Relaxed point defects in Cu2InScO4 (P-3m1)

Each is one defect in a periodic cell, named by the atoms that it adds and removes. Nearby atoms may have rearranged, and its site needn't be the most stable one. Unless it was free, the lattice is the bulk crystal's, which may come from another functional.

Cu in place of one O atom (Cu19In9O35Sc9, charge +3), relaxed in r2SCAN:
72
Lattice="9.7792 0 0 4.8896 8.4691 0 0 0 11.4601" pbc="T T T"
In 9.76 5.648 0.008
In 6.503 5.66 0.073
In 13.012 5.663 0.08
O 3.239 1.887 1.125
O 6.487 1.885 1.115
O 4.865 4.696 1.123
O 8.146 4.666 1.109
O 11.367 4.661 1.108
O 9.761 7.537 1.09
O 6.494 7.578 1.122
O 13.013 7.587 1.117
O 9.76 1.862 1.176
Cu 1.173 1.741 2.717
Cu 8.577 1.855 2.737
Cu 6.285 1.905 2.943
Cu 8.164 4.508 2.928
Cu 11.349 4.472 2.926
Cu 4.851 4.604 2.929
Cu 9.767 7.568 2.912
Cu 6.446 7.672 2.943
Cu 13.038 7.709 2.939
Cu 3.454 1.951 2.954
O 8.125 4.627 4.742
O 11.398 4.621 4.741
O 4.872 4.673 4.734
O 9.766 7.511 4.73
O 3.251 1.899 4.767
O 6.498 1.898 4.758
O 6.455 7.541 4.756
O 13.07 7.552 4.752
Sc 6.51 5.637 5.68
Sc 9.764 5.628 5.738
Sc 13.014 5.641 5.669
Sc 4.874 2.814 5.768
Sc 8.147 8.438 5.754
Sc 11.386 8.442 5.756
Sc 1.76 2.891 5.932
Sc 7.99 2.893 5.926
Sc 4.874 8.284 5.95
O 4.877 0.923 6.734
O 1.559 0.964 6.693
O 8.195 0.97 6.691
O 9.764 3.666 6.693
O 8.126 6.553 6.722
O 11.405 6.556 6.719
O 3.296 3.812 6.788
O 6.453 3.805 6.789
O 4.87 6.487 6.791
Cu 1.568 0.973 8.538
Cu 8.184 0.992 8.535
Cu 9.76 3.673 8.539
Cu 4.884 0.942 8.551
Cu 6.461 3.838 8.601
Cu 3.278 3.855 8.6
Cu 4.864 6.489 8.621
Cu 8.113 6.55 8.556
Cu 11.429 6.56 8.552
O 1.605 0.958 10.379
O 4.867 0.961 10.383
O 8.138 0.965 10.375
O 3.252 3.803 10.413
O 6.484 3.799 10.415
O 9.757 3.755 10.372
O 4.868 6.573 10.444
O 8.115 6.577 10.401
O 11.407 6.578 10.398
In 6.494 0.006 11.442
In 8.114 2.84 11.4
In 11.402 2.842 11.394
In 14.645 8.466 11.431
In 3.245 0.002 11.454
In 4.864 2.838 11.455

Cu in place of one O atom (Cu19In9O35Sc9, charge -1), loosely relaxed in r2SCAN:
72
Lattice="9.7792 0 0 4.8896 8.4691 0 0 0 11.4601" pbc="T T T"
In 3.327 5.594 0.019
In 8.314 2.717 0.548
O 3.374 1.844 1.036
O 11.473 4.613 1.03
O 6.63 7.417 1.037
O 13.124 7.493 1.028
O 6.41 1.754 1.138
O 4.957 4.65 1.061
O 8.197 4.856 1.145
O 9.888 7.461 1.065
Cu 0.832 1.343 1.914
Cu 13.05 7.629 2.85
Cu 3.236 1.92 2.852
Cu 11.313 4.611 2.859
Cu 4.916 4.677 2.893
Cu 6.529 7.512 2.854
Cu 9.836 7.493 2.897
Cu 6.454 1.835 2.97
Cu 8.164 4.795 2.985
Cu 8.966 2.413 3.051
O 3.191 1.965 4.67
O 4.843 4.742 4.712
O 11.301 4.749 4.683
O 6.427 7.56 4.67
O 9.74 7.563 4.712
O 12.957 7.615 4.675
O 6.459 1.95 4.792
O 9.634 1.972 4.796
O 8.069 4.74 4.809
Sc 3.19 0.053 5.62
Sc 12.959 5.704 5.639
Sc 6.456 0.054 5.741
Sc 9.69 0.07 5.683
Sc 4.813 2.882 5.741
Sc 11.311 2.882 5.687
Sc 6.442 5.703 5.745
Sc 9.711 5.697 5.746
Sc 8.071 2.881 5.885
O 1.575 0.985 6.606
O 4.789 0.981 6.682
O 3.17 3.842 6.677
O 4.787 6.646 6.671
O 11.367 6.628 6.709
O 8.078 6.679 6.681
O 8.074 0.963 6.799
O 6.412 3.837 6.813
O 9.734 3.835 6.805
Cu 1.824 0.876 8.394
Cu 4.829 0.889 8.499
Cu 3.247 3.821 8.494
Cu 4.821 6.539 8.486
Cu 11.44 6.561 8.53
Cu 8.182 6.663 8.495
Cu 8.103 1.133 8.631
Cu 6.634 3.683 8.634
Cu 9.636 3.699 8.635
O 1.845 0.829 10.192
O 4.967 0.873 10.321
O 3.332 3.733 10.32
O 4.938 6.516 10.313
O 8.248 6.543 10.312
O 11.488 6.525 10.356
O 8.207 1.027 10.462
O 6.705 3.647 10.468
O 9.742 3.647 10.469
In 1.7 2.713 11.317
In 5.012 8.437 11.301
In 4.991 2.774 11.384
In 6.604 5.569 11.382
In 9.838 5.58 11.425
In 11.489 8.435 11.418
In 8.25 8.399 11.456

Cu in place of one O atom (Cu19In9O35Sc9, charge -3), relaxed in r2SCAN:
72
Lattice="9.7792 0 0 4.8896 8.4691 0 0 0 11.4601" pbc="T T T"
In 3.341 0.025 0.041
In 6.629 5.708 0.044
In 9.842 5.708 0.03
In 0.153 0.112 0.247
In 8.331 2.902 0.227
O 3.372 1.952 1.028
O 11.524 4.775 1.023
O 6.516 1.898 1.053
O 4.933 4.727 1.054
O 13.043 7.51 1.059
O 9.936 7.62 1.054
O 8.226 4.9 1.166
O 6.731 7.489 1.175
Cu 10.207 2.128 1.842
Cu 3.043 1.97 2.837
Cu 11.357 4.46 2.833
Cu 6.533 1.829 2.908
Cu 8.591 3.763 2.87
Cu 4.788 4.631 2.868
Cu 12.995 7.568 2.913
Cu 9.992 7.656 2.874
Cu 5.924 8.378 2.875
Cu 8.881 1.356 3.411
O 8.075 4.643 4.646
O 3.16 1.89 4.681
O 11.368 4.611 4.678
O 4.813 4.658 4.684
O 6.421 7.504 4.656
O 9.768 7.525 4.664
O 6.432 1.829 4.754
O 12.959 7.48 4.762
O 9.723 1.838 5.1
Sc 6.485 5.629 5.599
Sc 9.695 5.604 5.568
Sc 8.069 8.421 5.574
Sc 4.827 2.785 5.701
Sc 12.975 5.608 5.694
Sc 8.08 2.831 5.769
Sc 11.34 2.783 5.802
Sc 4.86 8.409 5.8
Sc 11.345 8.432 5.791
O 8.104 6.56 6.624
O 1.684 0.839 6.72
O 4.78 0.903 6.687
O 3.224 3.743 6.712
O 6.427 3.772 6.729
O 9.712 3.862 6.703
O 4.848 6.493 6.735
O 11.318 6.509 6.679
O 8.021 0.872 6.818
Cu 1.806 0.712 8.511
Cu 4.796 0.903 8.507
Cu 3.327 3.788 8.508
Cu 9.656 4.019 8.493
Cu 11.343 6.541 8.497
Cu 8.185 6.63 8.467
Cu 8.161 0.973 8.626
Cu 6.562 3.819 8.558
Cu 4.95 6.597 8.562
O 1.778 0.86 10.296
O 4.955 0.975 10.323
O 3.344 3.808 10.315
O 9.787 3.937 10.278
O 11.474 6.629 10.313
O 8.256 6.654 10.311
O 8.288 1.021 10.439
O 6.651 3.802 10.403
O 4.989 6.684 10.406
In 1.648 2.839 11.242
In 6.632 0.063 11.369
In 4.981 2.866 11.406
In 3.343 5.701 11.403

Cu in place of one O atom (Cu19In9O35Sc9, charge +2, atomic moments summing to 0.7 μB), loosely relaxed in r2SCAN:
72
Lattice="9.7792 0 0 4.8896 8.4691 0 0 0 11.4601" pbc="T T T"
In 6.506 5.653 0.058
In 13.016 5.654 0.061
O 3.253 1.878 1.107
O 6.487 1.879 1.109
O 4.87 4.69 1.121
O 8.15 4.674 1.106
O 11.369 4.669 1.098
O 9.761 7.525 1.091
O 6.502 7.565 1.109
O 13.015 7.569 1.107
O 9.764 1.863 1.172
Cu 1.13 1.805 2.911
Cu 3.469 1.915 2.934
Cu 6.299 1.9 2.936
Cu 8.174 4.533 2.931
Cu 11.347 4.51 2.923
Cu 4.867 4.613 2.941
Cu 9.768 7.57 2.916
Cu 6.474 7.661 2.935
Cu 13.025 7.688 2.933
Cu 8.649 1.878 2.958
O 8.109 4.68 4.745
O 11.401 4.679 4.737
O 9.76 7.518 4.737
O 13.03 7.527 4.748
O 3.3 1.888 4.756
O 6.441 1.888 4.759
O 4.867 4.677 4.755
O 6.478 7.519 4.751
Sc 6.5 5.642 5.714
Sc 9.759 5.63 5.739
Sc 13.011 5.644 5.705
Sc 4.869 2.819 5.81
Sc 1.717 2.871 5.813
Sc 8.019 2.871 5.824
Sc 4.865 8.341 5.846
Sc 8.136 8.45 5.753
Sc 11.383 8.453 5.758
O 1.55 0.975 6.683
O 8.187 0.976 6.695
O 9.76 3.662 6.665
O 8.128 6.568 6.724
O 11.389 6.568 6.725
O 4.867 0.915 6.75
O 3.24 3.784 6.769
O 6.492 3.781 6.778
O 4.862 6.55 6.77
Cu 1.562 1.003 8.531
Cu 8.184 1.004 8.542
Cu 9.764 3.668 8.514
Cu 8.122 6.555 8.548
Cu 11.405 6.563 8.549
Cu 4.877 0.922 8.56
Cu 3.226 3.803 8.586
Cu 6.519 3.793 8.594
Cu 4.87 6.529 8.597
O 1.613 0.948 10.375
O 4.872 0.945 10.386
O 8.134 0.954 10.384
O 3.241 3.785 10.409
O 6.506 3.783 10.415
O 9.759 3.752 10.358
O 4.872 6.573 10.428
O 8.119 6.573 10.388
O 11.404 6.574 10.39
In 4.872 2.83 11.445
In 8.134 2.823 11.445
In 11.388 2.822 11.432
In 9.761 0.003 11.452
In 9.759 5.642 11.456
In 8.137 8.462 11.454
In 11.384 8.466 11.453

Cu in place of one O atom (Cu19In9O35Sc9, charge -2, atomic moments summing to 0.8 μB), loosely relaxed in r2SCAN:
72
Lattice="9.7792 0 0 4.8896 8.4691 0 0 0 11.4601" pbc="T T T"
In 3.347 0.027 0.029
In 9.832 5.702 0.027
In 0.139 0.134 0.148
In 6.62 5.717 0.068
In 8.288 2.893 0.219
O 3.36 1.959 1.012
O 11.511 4.745 1.006
O 6.506 1.907 1.072
O 4.928 4.735 1.057
O 13.072 7.544 1.08
O 9.912 7.605 1.064
O 8.224 4.872 1.178
O 6.674 7.553 1.165
Cu 10.242 2.145 1.848
Cu 3.084 1.981 2.825
Cu 11.348 4.463 2.821
Cu 6.504 1.865 2.923
Cu 8.609 3.782 2.879
Cu 4.778 4.63 2.873
Cu 13.02 7.549 2.924
Cu 9.933 7.627 2.883
Cu 6.046 8.284 2.885
Cu 8.853 1.367 3.367
O 3.171 1.884 4.66
O 8.086 4.628 4.656
O 11.364 4.621 4.662
O 4.814 4.659 4.687
O 6.399 7.53 4.677
O 9.756 7.512 4.677
O 6.444 1.841 4.761
O 12.985 7.493 4.76
O 9.714 1.805 5.049
Sc 6.481 5.623 5.594
Sc 9.703 5.595 5.59
Sc 8.074 8.43 5.591
Sc 4.823 2.789 5.707
Sc 12.973 5.604 5.699
Sc 8.09 2.822 5.798
Sc 11.339 2.78 5.751
Sc 11.343 8.429 5.771
Sc 14.632 8.413 5.866
O 8.098 6.556 6.624
O 1.682 0.865 6.707
O 4.791 0.905 6.683
O 3.211 3.739 6.695
O 6.43 3.775 6.728
O 9.729 3.833 6.715
O 4.849 6.48 6.742
O 11.33 6.517 6.688
O 8.012 0.874 6.82
Cu 1.844 0.728 8.489
Cu 4.814 0.902 8.505
Cu 3.337 3.818 8.49
Cu 9.659 3.972 8.514
Cu 11.347 6.546 8.51
Cu 8.169 6.603 8.472
Cu 8.112 0.973 8.626
Cu 6.573 3.839 8.556
Cu 4.974 6.569 8.567
O 1.794 0.866 10.274
O 4.959 0.976 10.328
O 3.362 3.837 10.303
O 9.77 3.894 10.313
O 8.236 6.641 10.326
O 11.468 6.628 10.335
O 8.25 1.035 10.439
O 6.653 3.822 10.404
O 4.994 6.691 10.41
In 1.684 2.839 11.21
In 6.614 0.059 11.401
In 4.984 2.875 11.396
In 3.343 5.717 11.416

Cu in place of one Sc atom (Cu19In9O36Sc8, charge -1, atomic moments summing to 1 μB), loosely relaxed in r2SCAN:
72
Lattice="9.7792 0 0 4.8896 8.4691 0 0 0 11.4601" pbc="T T T"
In 0.001 0 0.003
In 1.627 2.817 0.01
In 4.883 2.824 0
In 8.154 2.821 0.038
In 9.785 5.639 0
In 11.408 8.467 0.025
O 6.523 7.52 1.028
O 3.259 1.877 1.084
O 6.502 1.888 1.089
O 9.787 1.872 1.109
O 4.892 4.709 1.078
O 8.141 4.715 1.068
O 11.413 4.703 1.076
O 9.769 7.525 1.068
O 13.043 7.519 1.087
Cu 6.645 7.451 2.849
Cu 3.272 1.887 2.924
Cu 6.479 1.904 2.921
Cu 4.889 4.696 2.923
Cu 8.151 4.71 2.906
Cu 11.423 4.696 2.914
Cu 9.778 7.518 2.907
Cu 13.04 7.548 2.928
Cu 9.763 1.81 2.952
O 6.724 7.415 4.63
O 3.258 1.887 4.738
O 6.494 1.901 4.728
O 4.884 4.709 4.739
O 8.17 4.677 4.722
O 11.428 4.692 4.728
O 9.81 7.523 4.723
O 13.06 7.573 4.742
O 9.752 1.808 4.766
Cu 0.005 0.002 5.735
Sc 1.609 2.773 5.736
Sc 9.79 5.641 5.701
Sc 6.534 5.683 5.7
Sc 13.067 5.7 5.728
Sc 8.129 8.445 5.708
Sc 6.546 0.025 5.753
Sc 4.883 2.83 5.76
Sc 8.141 2.788 5.763
O 1.618 0.899 6.723
O 4.865 0.947 6.735
O 3.247 3.78 6.734
O 6.503 3.793 6.738
O 9.79 3.762 6.723
O 8.181 6.57 6.734
O 11.416 6.584 6.724
O 4.923 6.662 6.702
O 7.951 1.055 6.834
Cu 1.632 0.92 8.537
Cu 3.246 3.774 8.548
Cu 9.781 3.772 8.539
Cu 8.192 6.564 8.541
Cu 11.398 6.582 8.538
Cu 4.907 6.66 8.516
Cu 4.892 0.949 8.551
Cu 8.028 1.014 8.616
Cu 6.519 3.76 8.553
O 1.624 0.949 10.377
O 4.898 0.941 10.39
O 8.147 0.946 10.437
O 3.254 3.764 10.386
O 6.526 3.752 10.392
O 9.777 3.755 10.384
O 4.88 6.597 10.358
O 8.165 6.58 10.374
O 11.41 6.592 10.38
In 3.258 0.005 11.438
In 6.512 5.646 11.425
In 3.262 5.648 11.454

Cu in place of one In atom (Cu19In8O36Sc9, charge -2), loosely relaxed in r2SCAN:
72
Lattice="9.7792 0 0 4.8896 8.4691 0 0 0 11.4601" pbc="T T T"
In 9.779 5.636 0.043
O 3.272 1.881 1.092
O 6.505 1.878 1.092
O 9.778 2.009 1.132
O 4.886 4.675 1.089
O 8.119 4.681 1.065
O 11.436 4.679 1.066
O 6.617 7.458 1.116
O 12.938 7.454 1.116
O 9.778 7.551 1.065
Cu 9.774 0.011 1.186
Cu 3.277 1.884 2.911
Cu 6.503 1.883 2.911
Cu 9.78 2.013 2.941
Cu 4.889 4.654 2.906
Cu 8.122 4.659 2.899
Cu 11.435 4.658 2.899
Cu 6.615 7.439 2.923
Cu 12.942 7.436 2.922
Cu 9.779 7.536 2.896
O 3.263 1.857 4.732
O 6.52 1.856 4.733
O 4.891 4.673 4.728
O 8.142 4.668 4.726
O 11.419 4.669 4.725
O 6.522 7.496 4.741
O 9.782 7.508 4.72
O 13.038 7.495 4.741
O 9.781 1.856 4.755
Sc 1.631 2.791 5.736
Sc 4.891 2.795 5.724
Sc 8.154 2.791 5.737
Sc 3.263 5.622 5.73
Sc 6.521 5.622 5.729
Sc 9.781 5.619 5.692
Sc 4.892 8.437 5.739
Sc 8.149 8.44 5.726
Sc 11.414 8.44 5.729
O 1.638 0.911 6.713
O 4.891 0.913 6.717
O 8.147 0.91 6.714
O 3.263 3.738 6.715
O 6.521 3.738 6.713
O 9.783 3.756 6.721
O 4.892 6.552 6.707
O 8.168 6.554 6.718
O 11.396 6.553 6.718
Cu 4.889 0.941 8.545
Cu 1.732 0.968 8.536
Cu 8.051 0.969 8.537
Cu 3.275 3.734 8.541
Cu 6.504 3.738 8.539
Cu 9.779 3.805 8.545
Cu 4.892 6.415 8.527
Cu 8.203 6.549 8.545
Cu 11.356 6.549 8.545
O 1.737 0.993 10.325
O 8.042 0.993 10.326
O 4.887 6.432 10.314
O 4.889 0.932 10.373
O 3.26 3.749 10.37
O 6.519 3.751 10.368
O 9.78 3.792 10.366
O 8.183 6.561 10.367
O 11.376 6.561 10.366
In 1.609 2.763 11.416
In 4.89 2.812 11.449
In 8.166 2.765 11.416
In 3.291 5.673 11.415
In 6.483 5.676 11.417
In 8.094 8.467 11.42
In 11.462 8.467 11.419

Cu in place of one In atom (Cu19In8O36Sc9, charge -1, atomic moments summing to 1 μB), loosely relaxed in r2SCAN:
72
Lattice="9.7792 0 0 4.8896 8.4691 0 0 0 11.4601" pbc="T T T"
In 1.598 2.763 0.032
In 8.17 2.77 0.008
In 9.789 5.632 0.021
In 6.499 5.656 0.005
Cu 4.885 8.441 0.029
In 8.095 8.438 0.032
O 13.155 7.573 1.043
O 3.263 1.86 1.095
O 6.503 1.863 1.094
O 9.763 1.905 1.119
O 4.885 4.66 1.094
O 8.144 4.689 1.078
O 11.441 4.704 1.079
O 6.518 7.485 1.109
O 9.806 7.525 1.081
Cu 3.27 1.86 2.926
Cu 6.507 1.87 2.922
Cu 9.769 1.898 2.927
Cu 4.891 4.656 2.921
Cu 8.138 4.695 2.908
Cu 11.432 4.685 2.909
Cu 6.511 7.494 2.921
Cu 9.779 7.519 2.91
Cu 13.134 7.573 2.875
O 6.517 1.866 4.744
O 4.894 4.676 4.742
O 8.147 4.684 4.732
O 11.411 4.674 4.733
O 9.772 7.509 4.733
O 13.047 7.512 4.708
O 3.25 1.853 4.755
O 9.79 1.862 4.755
O 6.523 7.515 4.751
Sc 4.89 2.801 5.748
Sc 8.151 2.804 5.738
Sc 3.262 5.626 5.718
Sc 6.521 5.625 5.737
Sc 9.781 5.624 5.722
Sc 4.89 8.449 5.745
Sc 11.41 8.447 5.719
Sc 1.631 2.8 5.765
Sc 8.147 8.446 5.762
O 4.897 0.918 6.739
O 8.142 0.917 6.727
O 6.521 3.746 6.738
O 3.266 3.752 6.739
O 9.777 3.752 6.733
O 4.883 6.564 6.722
O 8.155 6.56 6.731
O 11.417 6.57 6.717
O 1.622 0.916 6.79
Cu 4.891 6.549 8.549
Cu 8.176 6.569 8.55
Cu 11.407 6.573 8.542
Cu 1.511 0.866 8.632
Cu 4.889 0.9 8.559
Cu 8.14 0.934 8.554
Cu 3.257 3.761 8.559
Cu 6.519 3.758 8.559
Cu 9.783 3.772 8.551
O 4.864 0.899 10.392
O 8.156 0.933 10.373
O 3.233 3.725 10.392
O 6.527 3.741 10.391
O 9.79 3.765 10.381
O 4.903 6.527 10.36
O 8.17 6.568 10.381
O 11.413 6.569 10.377
O 1.5 0.848 10.464
In 3.298 5.665 11.449
In 4.885 2.794 11.45
In 11.465 8.457 11.45

Sc in place of one O atom (Cu18In9O35Sc10, charge +3), loosely relaxed in r2SCAN:
72
Lattice="9.7792 0 0 4.8896 8.4691 0 0 0 11.4601" pbc="T T T"
In 1.594 2.683 0.109
In 8.187 2.682 0.117
O 3.298 1.78 1.08
O 6.48 1.781 1.084
O 4.891 4.605 1.073
O 6.542 7.425 1.075
O 9.779 7.434 1.083
O 13.023 7.426 1.086
O 11.232 4.548 1.336
O 8.34 4.547 1.356
Cu 9.787 1.487 2.339
Cu 3.336 1.809 2.906
Cu 6.436 1.812 2.909
Cu 4.888 4.665 2.9
Cu 7.32 5.231 2.868
Cu 12.231 5.239 2.868
Cu 6.48 7.547 2.892
Cu 9.78 7.519 2.917
Cu 13.096 7.549 2.907
Sc 9.776 4.125 3.105
O 9.777 2.349 4.152
O 8.286 4.773 4.53
O 11.271 4.775 4.523
O 3.279 1.928 4.717
O 6.5 1.928 4.721
O 4.889 4.716 4.711
O 9.779 7.549 4.741
O 6.486 7.577 4.707
O 13.073 7.582 4.719
Sc 3.26 0.057 5.701
Sc 6.521 0.058 5.706
Sc 8.146 2.868 5.664
Sc 11.414 2.869 5.662
Sc 6.532 5.674 5.698
Sc 13.026 5.673 5.7
Sc 4.889 2.849 5.779
Sc 4.891 8.398 5.827
Sc 9.779 5.734 5.889
O 1.564 1.037 6.649
O 4.888 0.964 6.715
O 8.219 1.037 6.655
O 3.187 3.821 6.692
O 6.593 3.821 6.688
O 9.781 3.763 6.684
O 4.89 6.567 6.7
O 8.107 6.622 6.718
O 11.451 6.621 6.72
Cu 4.893 0.905 8.526
Cu 1.576 1.042 8.505
Cu 8.194 1.041 8.511
Cu 9.78 3.67 8.548
Cu 3.096 3.764 8.546
Cu 6.69 3.76 8.541
Cu 4.888 6.515 8.529
Cu 8.121 6.487 8.544
Cu 11.438 6.489 8.547
O 4.893 0.844 10.345
O 1.627 0.875 10.349
O 8.151 0.874 10.355
O 9.779 3.645 10.424
O 3.176 3.68 10.41
O 6.614 3.681 10.409
O 4.889 6.512 10.365
O 8.146 6.46 10.387
O 11.415 6.463 10.389
In 4.892 2.733 11.381
In 3.262 5.556 11.432
In 6.515 5.556 11.428
In 9.779 5.556 11.438
In 4.891 8.4 11.437
In 8.156 8.381 11.417
In 11.405 8.381 11.423

Sc in place of one O atom (Cu18In9O35Sc10, charge +5), loosely relaxed in r2SCAN:
72
Lattice="9.7792 0 0 4.8896 8.4691 0 0 0 11.4601" pbc="T T T"
In 3.251 0.038 0.011
In 6.515 0.044 0.025
In 4.878 2.834 0.026
In 6.535 5.651 0.035
In 13.011 5.669 0.033
In 8.146 2.855 0.096
In 11.392 2.867 0.086
O 3.217 1.898 1.135
O 6.521 1.91 1.141
O 4.871 4.729 1.125
O 9.768 7.537 1.082
O 6.473 7.563 1.101
O 13.093 7.59 1.089
O 8.267 4.76 1.285
O 11.264 4.79 1.291
O 9.771 2.445 1.65
Cu 10.101 0.896 2.603
Sc 9.793 4.183 2.766
Cu 4.849 4.681 2.927
Cu 6.496 7.44 2.928
Cu 9.778 7.507 2.908
Cu 13.169 7.58 2.921
Cu 3.206 1.836 2.959
Cu 6.478 1.913 2.964
Cu 7.248 4.868 2.957
Cu 12.216 5.233 2.963
O 8.32 4.497 4.523
O 11.234 4.524 4.495
O 4.882 4.625 4.722
O 6.476 7.478 4.743
O 9.777 7.462 4.725
O 13.105 7.509 4.739
O 3.23 1.858 4.774
O 6.542 1.872 4.78
Sc 3.269 5.604 5.702
Sc 6.516 5.59 5.699
Sc 8.161 8.424 5.74
Sc 11.402 8.43 5.727
Sc 4.886 2.747 5.763
Sc 9.781 5.607 5.797
Sc 1.767 2.84 5.916
Sc 8.016 2.835 5.933
Sc 4.897 8.255 5.96
O 1.563 0.939 6.706
O 4.891 0.875 6.737
O 8.22 0.93 6.707
O 9.785 3.648 6.692
O 4.892 6.421 6.737
O 8.126 6.488 6.693
O 11.436 6.499 6.691
O 3.277 3.78 6.789
O 6.493 3.775 6.79
Cu 8.104 6.531 8.531
Cu 11.452 6.543 8.533
Cu 4.889 0.929 8.56
Cu 1.538 1.056 8.557
Cu 8.233 1.059 8.556
Cu 9.779 3.616 8.558
Cu 3.221 3.809 8.634
Cu 6.553 3.8 8.631
Cu 4.889 6.372 8.552
O 1.57 1.016 10.427
O 4.883 0.971 10.397
O 8.19 1.022 10.424
O 9.77 3.752 10.436
O 4.89 6.49 10.368
O 8.092 6.621 10.374
O 11.452 6.629 10.378
O 3.211 3.798 10.474
O 6.551 3.789 10.469
In 9.771 5.724 11.324
In 4.881 8.379 11.259

Sc in place of one O atom (Cu18In9O35Sc10, charge +4, atomic moments summing to 0.6 μB), loosely relaxed in r2SCAN:
72
Lattice="9.7792 0 0 4.8896 8.4691 0 0 0 11.4601" pbc="T T T"
In 3.249 0.054 0.011
In 6.514 0.062 0.008
In 4.873 2.852 0.007
In 11.4 2.874 0.05
In 6.519 5.683 0.041
In 13.024 5.687 0.034
In 8.14 2.868 0.059
O 3.221 1.922 1.12
O 6.516 1.931 1.112
O 4.871 4.738 1.122
O 6.479 7.598 1.117
O 9.775 7.558 1.09
O 13.073 7.614 1.099
O 8.276 4.746 1.284
O 11.254 4.768 1.291
O 9.782 2.329 1.512
Sc 9.791 4.046 2.781
Cu 3.171 1.819 2.945
Cu 6.508 1.869 2.936
Cu 4.858 4.701 2.934
Cu 9.802 7.501 2.921
Cu 13.151 7.601 2.931
Cu 7.306 5.093 2.958
Cu 12.142 5.362 2.962
Cu 6.464 7.526 2.951
Cu 10.066 1.253 3.082
O 8.328 4.497 4.493
O 11.233 4.528 4.477
O 4.886 4.603 4.735
O 9.784 7.439 4.742
O 13.078 7.449 4.741
O 3.271 1.798 4.76
O 6.523 1.816 4.755
O 6.507 7.425 4.763
Sc 3.273 5.57 5.733
Sc 6.514 5.561 5.729
Sc 11.414 8.391 5.74
Sc 4.893 2.717 5.761
Sc 1.715 2.771 5.799
Sc 8.064 2.777 5.833
Sc 9.787 5.567 5.781
Sc 8.163 8.383 5.762
Sc 4.902 8.272 5.882
O 4.901 0.843 6.74
O 1.572 0.909 6.706
O 8.222 0.905 6.705
O 9.788 3.623 6.691
O 3.23 3.715 6.734
O 4.892 6.428 6.742
O 8.142 6.446 6.714
O 11.429 6.46 6.712
O 6.541 3.713 6.753
Cu 8.098 6.491 8.55
Cu 4.888 0.915 8.555
Cu 1.524 1.038 8.554
Cu 8.258 1.033 8.555
Cu 9.779 3.644 8.56
Cu 3.173 3.799 8.577
Cu 6.574 3.798 8.594
Cu 4.889 6.427 8.566
Cu 11.455 6.494 8.552
O 1.573 1.016 10.418
O 4.878 0.982 10.386
O 8.197 1.02 10.418
O 3.215 3.823 10.43
O 6.542 3.822 10.442
O 9.77 3.785 10.426
O 4.886 6.559 10.389
O 8.095 6.628 10.393
O 11.446 6.629 10.395
In 9.766 5.731 11.362
In 4.886 8.443 11.366

Sc in place of one Cu atom (Cu17In9O36Sc10, charge +2), loosely relaxed in r2SCAN:
72
Lattice="9.7792 0 0 4.8896 8.4691 0 0 0 11.4601" pbc="T T T"
In 3.271 0.05 0.004
In 4.912 2.875 0.018
In 8.16 2.88 0.017
In 9.789 0.086 0.134
O 3.252 1.946 1.093
O 6.541 1.918 1.086
O 4.886 4.78 1.06
O 8.148 4.782 1.085
O 11.434 4.776 1.055
O 6.544 7.561 1.1
O 9.802 7.573 1.078
O 13.022 7.562 1.094
O 9.834 2.086 1.313
Cu 6.488 1.841 2.911
Cu 3.241 1.9 2.916
Cu 4.837 4.74 2.89
Cu 8.018 4.797 2.894
Cu 11.775 5.049 2.861
Cu 6.583 7.429 2.917
Cu 12.937 7.406 2.914
Cu 9.804 7.496 2.911
Sc 10.097 2.984 3.136
O 11.244 4.4 4.542
O 3.185 1.804 4.733
O 6.514 1.787 4.73
O 9.785 1.858 4.668
O 8.163 4.533 4.678
O 4.872 4.619 4.702
O 6.503 7.432 4.725
O 9.755 7.434 4.727
O 13.007 7.436 4.722
Sc 4.866 2.724 5.69
Sc 3.267 5.559 5.706
Sc 6.485 5.565 5.735
Sc 9.736 5.555 5.725
Sc 4.872 8.369 5.693
Sc 8.13 8.374 5.729
Sc 11.376 8.375 5.746
Sc 8.089 2.714 5.843
Sc 1.64 2.701 5.956
O 8.156 0.828 6.733
O 4.86 0.862 6.721
O 3.261 3.715 6.725
O 6.477 3.691 6.716
O 9.746 3.691 6.743
O 11.389 6.432 6.66
O 4.851 6.502 6.709
O 8.133 6.472 6.71
O 1.584 0.806 6.764
Cu 4.876 0.951 8.545
Cu 6.505 3.743 8.538
Cu 3.289 3.76 8.547
Cu 11.371 6.523 8.486
Cu 4.878 6.643 8.542
Cu 8.163 6.564 8.537
Cu 1.56 0.878 8.593
Cu 8.228 0.923 8.566
Cu 9.743 3.759 8.558
O 11.411 6.644 10.318
O 1.597 0.985 10.433
O 4.891 1.002 10.382
O 8.22 1.005 10.421
O 3.293 3.806 10.371
O 6.537 3.806 10.373
O 9.778 3.805 10.391
O 8.161 6.647 10.367
O 4.905 6.713 10.376
In 6.534 0.049 11.419
In 11.431 2.885 11.405
In 6.513 5.71 11.398
In 9.792 5.711 11.423
In 13.062 5.721 11.368
